Relaxed point defects in O6Th2Lu2S7Zn6 (P-4m2)

Each is one defect in a periodic cell, named by the atoms that it adds and removes. Nearby atoms may have rearranged, and its site needn't be the most stable one. Unless it was free, the lattice is the bulk crystal's, which may come from another functional.

One O vacancy (Lu10O29S35Th10Zn30), relaxed in r2SCAN:
114
Lattice="7.7872 3.8936 0 -3.8936 7.7872 0 3.8936 0 27.4214" pbc="T T T"
O 1.947 1.946 0.002
O -0.005 3.903 0
O -1.946 5.842 0.005
O 1.946 5.838 0.005
O 0.005 7.777 0
O 3.894 7.787 0.006
Th -0.014 1.944 1.402
Th 3.908 1.948 1.402
Th 0 5.84 1.425
Th 3.884 5.837 1.422
Th 3.904 9.737 1.422
O 0.031 3.853 2.748
O 3.853 3.86 2.748
O 7.829 3.926 2.748
O -0.03 7.826 2.748
O 3.894 7.787 2.743
O -1.931 5.829 2.936
O 5.823 5.827 2.929
O 1.932 5.85 2.936
O 1.965 9.746 2.93
Lu 1.944 3.903 3.924
Lu 5.841 3.893 3.897
Lu -1.942 7.776 3.924
Lu 1.943 7.798 3.894
Lu 5.845 7.775 3.894
S -0.015 3.901 5.838
S 3.909 3.907 5.835
S 7.773 3.88 5.835
S 0.016 7.779 5.838
S 3.894 7.787 5.824
Zn 3.895 1.95 7.152
Zn 0 5.84 7.173
Zn 3.898 5.848 7.167
Zn 7.786 5.837 7.152
Zn 3.89 9.726 7.166
S 1.947 1.947 8.461
S 1.951 5.84 8.474
S 5.844 5.843 8.473
S 1.943 9.732 8.473
S 5.837 9.735 8.474
Zn 1.948 3.89 9.778
Zn 5.84 3.894 9.778
Zn -1.949 7.791 9.778
Zn 1.945 7.787 9.783
Zn 5.842 7.788 9.783
S 0.002 3.894 11.092
S 3.894 3.893 11.091
S 7.787 3.896 11.091
S -0.003 7.788 11.092
S 3.893 7.788 11.093
Zn 3.893 1.947 12.403
Zn 0 5.841 12.402
Zn 3.893 5.84 12.402
Zn 7.787 5.841 12.403
Zn 3.894 9.735 12.402
S 1.946 1.948 13.714
S 5.84 1.948 13.714
S 1.946 5.841 13.714
S 5.84 5.841 13.714
S 5.84 9.735 13.714
Zn 1.946 3.894 15.024
Zn 5.84 3.894 15.024
Zn 9.734 3.894 15.024
Zn 1.946 7.788 15.024
Zn 5.84 7.788 15.024
S 3.893 3.894 16.336
S 7.787 3.894 16.336
S 0 7.788 16.336
S 3.893 7.788 16.336
S 7.787 7.788 16.336
Zn 3.893 1.947 17.646
Zn -0.001 5.841 17.646
Zn 3.893 5.841 17.646
Zn 7.787 5.841 17.646
Zn 3.893 9.735 17.646
S 1.946 1.947 18.957
S 5.84 1.947 18.957
S 1.946 5.84 18.956
S 5.84 5.841 18.956
S 5.84 9.734 18.957
Zn 1.947 3.894 20.263
Zn 5.84 3.894 20.263
Zn 9.734 3.894 20.263
Zn 1.947 7.787 20.263
Zn 5.84 7.787 20.263
S 3.894 3.895 21.595
S 7.787 3.893 21.594
S 0 7.787 21.594
S 3.893 7.786 21.595
S 7.787 7.787 21.595
Lu 3.895 1.947 23.529
Lu 3.894 5.84 23.532
Lu 7.787 5.839 23.529
Lu 3.893 9.733 23.529
Lu 7.788 9.734 23.529
O 5.841 1.946 24.489
O 1.947 5.841 24.489
O 5.841 5.839 24.489
O 9.734 5.84 24.482
O 5.841 9.733 24.482
O 3.894 3.893 24.68
O 7.785 3.892 24.677
O 0.002 7.788 24.677
O 3.894 7.787 24.68
O 7.788 7.787 24.679
Th 1.945 3.895 26.001
Th 5.84 3.893 26.003
Th 9.734 3.893 25.993
Th 1.948 7.787 26.003
Th 5.843 7.785 26.001
O 7.791 3.898 27.417
O 9.728 5.841 27.412
O 5.847 9.733 27.412
O 7.784 11.676 27.417
